Relaxed structures from a DFT study of the coincidence interface of NiAl(110) with Al-terminated α-Al2O3(0001)

They can include metastable forms and reference structures, such as a clean host or a free molecule. Learned potentials proposed many of the starting structures, and made any amorphous part.

A slab (Al96Ni56O60), relaxed in r2SCAN with the first 2 atoms held:
212
Lattice="0 8.0993 0 -11.4542 -4.0497 0 0 0 43.0791" pbc="T T F"
O -1.565 2.77 12.035
Ni -9.21 -1.258 26.471
Al -9.141 -0.012 7.395
Al -4.558 -0.012 7.395
Al -11.431 4.038 7.395
Al -6.849 4.038 7.394
Al -2.267 4.038 7.396
O -10.6 -2.631 7.619
O -8.374 -1.48 7.61
O -10.795 0.026 7.616
O -6.212 0.027 7.616
O -1.63 0.027 7.616
O -8.308 1.418 7.617
O -3.727 1.418 7.618
O -10.665 2.569 7.61
O -6.083 2.569 7.61
O -1.502 2.569 7.611
O -8.503 4.076 7.615
O -3.921 4.076 7.616
O -6.017 5.468 7.618
O -1.436 5.468 7.619
O -3.792 6.619 7.61
Al -11.443 -1.357 8.537
Al -6.861 -1.357 8.535
Al -9.152 2.693 8.536
Al -4.57 2.693 8.536
Al -2.28 6.742 8.537
Al -9.155 -2.716 8.79
Al -11.446 1.334 8.791
Al -6.864 1.334 8.79
Al -2.282 1.334 8.791
Al -4.573 5.383 8.79
O -7.583 -2.625 9.803
O -10.013 -1.362 9.804
O -5.431 -1.361 9.803
O -7.585 -0.1 9.794
O -3.004 -0.1 9.795
O -9.874 1.424 9.804
O -5.293 1.424 9.804
O -0.712 1.425 9.805
O -7.722 2.688 9.803
O -3.139 2.688 9.805
O -9.877 3.949 9.794
O -5.294 3.95 9.794
O -0.714 3.949 9.796
O -3.002 5.474 9.804
O -0.849 6.738 9.804
Al -9.161 -0.005 10.704
Al -4.58 -0.005 10.705
Al -11.452 4.045 10.705
Al -6.871 4.044 10.704
Al -2.289 4.045 10.707
Al -11.446 -1.374 11.118
Al -6.864 -1.375 11.116
Al -9.155 2.675 11.116
Al -4.573 2.675 11.117
Al -2.282 6.725 11.117
O -10.733 -2.805 12.017
O -8.44 -1.28 12.026
O -3.859 -1.28 12.026
O -10.595 -0.018 12.017
O -6.013 -0.018 12.016
O -1.432 -0.018 12.018
O -8.442 1.245 12.016
O -3.86 1.245 12.017
O -10.731 2.77 12.026
O -6.149 2.77 12.025
O -8.304 4.032 12.016
O -3.722 4.031 12.018
O -6.151 5.295 12.016
O -1.57 5.295 12.018
Al -9.162 -2.714 13.03
Al -11.453 1.336 13.031
Al -6.871 1.336 13.03
Al -2.29 1.336 13.034
Al -4.58 5.386 13.031
Al -9.165 -0.023 13.284
Al -4.583 -0.023 13.285
Al -6.874 4.027 13.284
Al -2.292 4.027 13.288
Al -0.001 8.077 13.286
O -9.814 -1.406 14.204
O -5.233 -1.406 14.205
O -7.652 0.101 14.21
O -3.071 0.1 14.211
O -10.008 1.252 14.202
O -5.427 1.251 14.202
O -0.845 1.251 14.205
O -7.523 2.643 14.204
O -2.942 2.643 14.208
O -9.942 4.15 14.21
O -5.361 4.15 14.21
O -0.779 4.151 14.213
O -7.718 5.301 14.202
O -3.136 5.302 14.204
O -0.65 6.693 14.206
Al -6.886 -1.368 14.426
Al -9.176 2.682 14.426
Al -4.596 2.681 14.428
Al -0.014 2.682 14.427
Al -2.304 6.731 14.428
Al -10.642 -1.263 24.346
Al -7.777 -1.263 24.348
Al -4.914 -1.263 24.348
Al -10.641 2.787 24.35
Al -7.778 2.787 24.348
Al -4.914 2.787 24.349
Al -2.051 2.786 24.349
Al -2.05 6.836 24.348
Ni -9.209 0.762 24.533
Ni -6.345 0.762 24.533
Ni -3.482 0.762 24.533
Ni -0.619 0.762 24.533
Ni -9.209 4.812 24.533
Ni -6.346 4.811 24.533
Ni -3.482 4.811 24.533
Ni -0.619 4.811 24.533
Al -10.641 -3.287 26.444
Al -10.642 0.763 26.444
Al -7.777 0.762 26.444
Al -4.914 0.761 26.445
Al -2.05 0.761 26.445
Al -7.778 4.812 26.444
Al -4.914 4.811 26.445
Al -2.051 4.811 26.445
Ni -6.346 -1.264 26.473
Ni -9.209 2.787 26.473
Ni -6.346 2.786 26.473
Ni -3.483 2.786 26.474
Ni -0.619 2.786 26.473
Ni -3.482 6.835 26.473
Ni -0.619 6.836 26.473
Al -10.641 -1.265 28.483
Al -7.778 -1.265 28.483
Al -4.914 -1.266 28.484
Ni -9.209 0.76 28.463
Ni -6.346 0.759 28.463
Ni -3.482 0.759 28.463
Ni -0.618 0.759 28.463
Al -10.641 2.784 28.484
Al -7.778 2.784 28.484
Al -4.914 2.784 28.484
Al -2.05 2.784 28.484
Ni -9.209 4.809 28.463
Ni -6.346 4.809 28.463
Ni -3.482 4.809 28.463
Ni -0.619 4.809 28.463
Al -2.051 6.834 28.484
Al -10.641 -3.293 30.505
Ni -9.209 -1.269 30.505
Ni -6.346 -1.269 30.505
Al -10.641 0.756 30.505
Al -7.778 0.756 30.505
Al -4.914 0.756 30.505
Al -2.05 0.756 30.505
Ni -9.209 2.78 30.505
Ni -6.346 2.781 30.505
Ni -3.482 2.781 30.505
Ni -0.619 2.781 30.505
Al -7.778 4.806 30.505
Al -4.914 4.806 30.505
Al -2.051 4.806 30.505
Ni -3.482 6.831 30.505
Ni -0.619 6.83 30.505
Al -10.641 -1.27 32.526
Al -7.778 -1.27 32.526
Al -4.914 -1.27 32.526
Ni -9.209 0.755 32.547
Ni -6.346 0.755 32.547
Ni -3.482 0.755 32.547
Ni -0.619 0.755 32.547
Al -10.641 2.78 32.526
Al -7.778 2.78 32.526
Al -4.914 2.78 32.526
Al -2.051 2.78 32.526
Ni -9.209 4.805 32.547
Ni -6.346 4.805 32.547
Ni -3.482 4.805 32.547
Ni -0.619 4.805 32.547
Al -2.051 6.83 32.526
Ni -9.209 -1.27 34.537
Ni -6.346 -1.27 34.537
Ni -9.209 2.78 34.537
Ni -6.346 2.78 34.537
Ni -3.482 2.78 34.537
Ni -0.619 2.78 34.537
Ni -3.482 6.83 34.537
Ni -0.619 6.83 34.537
Al -10.641 -3.294 34.566
Al -10.641 0.755 34.565
Al -7.778 0.755 34.565
Al -4.914 0.755 34.565
Al -2.051 0.755 34.565
Al -7.778 4.805 34.566
Al -4.914 4.805 34.565
Al -2.051 4.805 34.565
Ni -9.209 0.755 36.477
Ni -6.346 0.755 36.477
Ni -3.482 0.755 36.477
Ni -0.619 0.755 36.477
Ni -9.209 4.805 36.477
Ni -6.346 4.805 36.477
Ni -3.482 4.805 36.477
Ni -0.619 4.805 36.477
Al -10.641 -1.27 36.662
Al -7.778 -1.27 36.661
Al -4.914 -1.27 36.661
Al -10.641 2.78 36.662
Al -7.778 2.78 36.662
Al -4.914 2.78 36.662
Al -2.051 2.78 36.661
Al -2.051 6.829 36.662

A slab (Al96Ni56O60), relaxed in r2SCAN with the first 2 atoms held:
212
Lattice="0 8.0993 0 -11.4542 -4.0497 0 0 0 42.7532" pbc="T T F"
O -1.565 2.77 11.709
Ni -9.21 -1.258 26.145
Al -9.137 -0.012 7.09
Al -4.556 -0.012 7.09
Al -11.428 4.038 7.09
Al -6.847 4.038 7.09
Al -2.265 4.038 7.09
O -10.596 -2.631 7.312
O -8.371 -1.48 7.306
O -10.791 0.027 7.309
O -6.21 0.027 7.312
O -1.628 0.026 7.309
O -8.305 1.419 7.314
O -3.724 1.418 7.312
O -10.662 2.57 7.306
O -6.081 2.569 7.306
O -1.499 2.569 7.303
O -8.5 4.076 7.312
O -3.919 4.077 7.31
O -6.015 5.468 7.314
O -1.433 5.468 7.312
O -3.79 6.619 7.305
Al -11.44 -1.357 8.228
Al -6.859 -1.357 8.232
Al -9.149 2.693 8.232
Al -4.568 2.693 8.23
Al -2.277 6.742 8.23
Al -9.152 -2.716 8.485
Al -11.443 1.334 8.483
Al -6.861 1.334 8.486
Al -2.28 1.334 8.483
Al -4.571 5.383 8.484
O -7.581 -2.625 9.5
O -10.009 -1.361 9.498
O -5.428 -1.362 9.499
O -7.583 -0.1 9.49
O -3.001 -0.1 9.489
O -9.872 1.425 9.499
O -5.29 1.425 9.499
O -0.708 1.424 9.496
O -7.719 2.688 9.5
O -3.138 2.688 9.496
O -9.874 3.95 9.49
O -5.292 3.95 9.489
O -0.71 3.95 9.486
O -2.999 5.474 9.498
O -0.847 6.738 9.498
Al -9.159 -0.005 10.4
Al -4.577 -0.005 10.399
Al -11.45 4.044 10.398
Al -6.868 4.045 10.4
Al -2.285 4.044 10.396
Al -11.441 -1.375 10.807
Al -6.862 -1.374 10.812
Al -9.152 2.675 10.811
Al -4.571 2.676 10.81
Al -2.28 6.724 10.81
O -10.73 -2.804 11.711
O -8.438 -1.279 11.722
O -3.856 -1.28 11.72
O -10.592 -0.018 11.711
O -6.011 -0.018 11.712
O -1.429 -0.018 11.709
O -8.439 1.246 11.712
O -3.858 1.246 11.71
O -10.729 2.77 11.721
O -6.147 2.77 11.722
O -8.302 4.032 11.712
O -3.72 4.032 11.71
O -6.149 5.295 11.712
O -1.566 5.295 11.71
Al -9.159 -2.713 12.726
Al -11.45 1.336 12.724
Al -6.868 1.336 12.726
Al -2.286 1.337 12.72
Al -4.577 5.386 12.725
Al -9.162 -0.023 12.98
Al -4.58 -0.023 12.979
Al -11.453 4.027 12.979
Al -6.871 4.027 12.98
Al -2.289 4.027 12.974
O -9.81 -1.406 13.901
O -5.229 -1.406 13.9
O -7.649 0.101 13.906
O -3.067 0.101 13.903
O -10.006 1.252 13.898
O -5.423 1.252 13.898
O -0.843 1.253 13.894
O -7.52 2.643 13.901
O -2.937 2.643 13.894
O -0.777 4.149 13.901
O -9.941 4.15 13.906
O -5.358 4.15 13.905
O -7.715 5.301 13.898
O -3.133 5.301 13.896
O -0.648 6.693 13.899
Al -6.883 -1.368 14.122
Al -9.174 2.682 14.122
Al -4.591 2.682 14.118
Al -0.01 2.682 14.119
Al -2.302 6.731 14.12
Al -10.641 -1.259 24.019
Al -7.778 -1.259 24.019
Al -4.915 -1.258 24.019
Al -10.642 2.791 24.019
Al -7.778 2.791 24.019
Al -4.915 2.791 24.019
Al -2.051 2.791 24.019
Al -2.051 6.841 24.019
Ni -9.21 0.766 24.204
Ni -6.347 0.766 24.204
Ni -3.483 0.766 24.204
Ni -0.619 0.766 24.204
Ni -9.21 4.816 24.204
Ni -6.346 4.816 24.204
Ni -3.483 4.816 24.203
Ni -0.619 4.816 24.204
Al -10.642 -3.283 26.115
Ni -6.346 -1.259 26.144
Al -10.642 0.766 26.115
Al -7.778 0.766 26.115
Al -4.915 0.766 26.115
Al -2.051 0.766 26.115
Ni -9.21 2.791 26.144
Ni -6.346 2.791 26.144
Ni -3.483 2.791 26.144
Ni -0.619 2.791 26.144
Al -7.778 4.816 26.115
Al -4.914 4.816 26.115
Al -2.051 4.816 26.115
Ni -3.483 6.841 26.144
Ni -0.619 6.841 26.144
Ni -9.21 0.766 28.134
Ni -6.346 0.766 28.134
Ni -3.483 0.766 28.133
Ni -0.619 0.766 28.134
Ni -9.21 4.816 28.134
Ni -6.346 4.816 28.133
Ni -3.483 4.816 28.133
Ni -0.619 4.816 28.133
Al -10.642 -1.259 28.155
Al -7.778 -1.259 28.155
Al -4.914 -1.259 28.155
Al -10.642 2.791 28.155
Al -7.778 2.791 28.155
Al -4.914 2.791 28.154
Al -2.051 2.791 28.155
Al -2.051 6.841 28.154
Al -10.642 -3.283 30.176
Ni -9.21 -1.259 30.176
Ni -6.346 -1.259 30.176
Al -10.642 0.766 30.176
Al -7.778 0.766 30.176
Al -4.915 0.766 30.176
Al -2.051 0.766 30.176
Ni -9.21 2.791 30.176
Ni -6.346 2.791 30.176
Ni -3.483 2.791 30.176
Ni -0.619 2.791 30.176
Al -7.778 4.816 30.176
Al -4.915 4.816 30.176
Al -2.051 4.816 30.176
Ni -3.483 6.841 30.176
Ni -0.619 6.841 30.176
Al -10.642 -1.259 32.197
Al -7.778 -1.259 32.197
Al -4.915 -1.259 32.197
Ni -9.21 0.766 32.218
Ni -6.346 0.766 32.218
Ni -3.483 0.766 32.218
Ni -0.619 0.766 32.218
Al -10.642 2.791 32.197
Al -7.778 2.791 32.197
Al -4.915 2.791 32.197
Al -2.051 2.791 32.197
Ni -9.21 4.816 32.218
Ni -6.346 4.816 32.218
Ni -3.483 4.816 32.218
Ni -0.619 4.816 32.218
Al -2.051 6.841 32.197
Al -10.642 -3.283 34.236
Ni -9.21 -1.259 34.208
Ni -6.346 -1.259 34.208
Al -10.642 0.766 34.236
Al -7.778 0.766 34.236
Al -4.915 0.766 34.236
Al -2.051 0.766 34.236
Ni -9.21 2.791 34.208
Ni -6.346 2.791 34.208
Ni -3.483 2.791 34.208
Ni -0.619 2.791 34.208
Al -7.778 4.816 34.236
Al -4.915 4.816 34.236
Al -2.051 4.816 34.236
Ni -3.483 6.841 34.208
Ni -0.619 6.841 34.208
Ni -9.21 0.766 36.148
Ni -6.346 0.766 36.148
Ni -3.483 0.766 36.148
Ni -0.619 0.766 36.148
Ni -9.21 4.816 36.148
Ni -6.346 4.816 36.148
Ni -3.483 4.816 36.148
Ni -0.619 4.816 36.148
Al -10.642 -1.259 36.332
Al -7.778 -1.259 36.333
Al -4.914 -1.259 36.332
Al -10.642 2.791 36.333
Al -7.778 2.791 36.332
Al -4.915 2.791 36.333
Al -2.051 2.791 36.333
Al -2.051 6.841 36.332
